Relaxed surfaces of TiZrFeNiSb2 (I212121)

Miller indices refer to the conventional cell with roughly a = 6.0 Å, b = 6.0 Å, c = 11.9 Å. A slab's termination, or an adsorbate's site, needn't be the most stable one. Unless it was free, the lattice is the bulk crystal's, which may come from another functional.

A (012) slab (16 Fe, 16 Ni, 32 Sb, 16 Ti and 16 Zr atoms), relaxed in r2SCAN+rVV10 with the first 26 atoms held:
96
Lattice="5.9802 0 0 0 16.8876 0 0 0 29.8584" pbc="T T F"
Fe 0 4.184 11.804
Ni 2.99 2.144 13.845
Fe 2.99 10.6 13.833
Sb 1.496 4.226 13.874
Ti 4.561 4.226 13.874
Ni 2.99 6.309 13.902
Sb 1.495 8.463 13.889
Zr 4.485 8.461 13.887
Sb 1.494 12.67 13.874
Ti 4.409 12.67 13.874
Fe 2.99 14.74 13.915
Sb 1.495 16.877 13.859
Zr 4.485 16.879 13.861
Fe 0 4.268 15.944
Zr 1.495 2.129 15.997
Sb 4.485 2.132 16
Ti 1.419 6.338 15.985
Sb 4.484 6.338 15.985
Fe 0 8.409 16.026
Zr 1.495 10.548 15.972
Sb 4.485 10.545 15.97
Ni 0 12.7 15.956
Ti 1.571 14.782 15.985
Sb 4.486 14.782 15.985
Ni 0 16.865 16.013
Fe 2.99 14.824 18.055
Sb 4.372 2.084 7.338
Sb 4.315 14.808 7.335
Sb 4.445 6.378 7.426
Sb 4.488 10.528 7.418
Zr 1.389 2.026 7.562
Ni 0.013 4.241 7.646
Zr 1.545 10.602 7.579
Fe 0.044 12.78 7.671
Ti 1.278 14.749 7.733
Ti 1.564 6.338 7.776
Ni 5.952 8.414 7.752
Fe 5.861 16.857 7.796
Ni 2.957 2.09 9.636
Zr 4.502 4.228 9.603
Fe 2.898 6.355 9.584
Ti 4.426 8.48 9.618
Zr 4.561 12.686 9.561
Ni 2.985 14.806 9.631
Ti 4.631 16.883 9.594
Sb 1.534 0.011 9.706
Sb 1.514 4.184 9.699
Sb 1.524 8.488 9.692
Fe 2.966 10.516 9.664
Sb 1.559 12.637 9.689
Sb 4.468 2.112 11.738
Sb 4.467 6.315 11.731
Ni 5.972 8.483 11.738
Sb 4.48 10.577 11.747
Fe 0.021 0.055 11.759
Ti 1.406 2.109 11.782
Zr 1.467 6.318 11.751
Ti 1.558 10.563 11.78
Ni 0.008 12.639 11.803
Zr 1.5 14.792 11.783
Sb 4.493 14.796 11.768
Sb 1.478 0.009 18.12
Ti 4.396 0.012 18.076
Fe 3.011 2.066 18.1
Sb 1.503 4.213 18.09
Zr 4.49 4.217 18.076
Ni 2.998 6.37 18.056
Sb 1.49 8.432 18.111
Ti 4.548 8.446 18.078
Ni 2.982 10.526 18.121
Sb 1.477 12.693 18.127
Zr 4.457 12.691 18.107
Ni 5.947 0.031 20.222
Sb 4.524 2.11 20.153
Ni 5.975 4.203 20.227
Sb 4.549 6.372 20.169
Fe 5.956 8.493 20.195
Ti 1.436 10.528 20.24
Sb 4.514 10.52 20.167
Sb 4.504 14.824 20.159
Ti 1.641 2.125 20.264
Zr 1.571 6.322 20.298
Fe 5.888 12.653 20.274
Zr 1.512 14.78 20.256
Fe 2.871 2.152 22.062
Ti 4.268 4.259 22.125
Ni 2.962 10.594 22.106
Ti 4.554 12.67 22.082
Fe 3.034 6.229 22.187
Ni 3.003 14.767 22.212
Zr 4.379 0.095 22.296
Zr 4.535 8.407 22.28
Sb 1.498 8.48 22.441
Sb 1.455 12.631 22.432
Sb 1.382 0.037 22.52
Sb 1.325 4.2 22.523
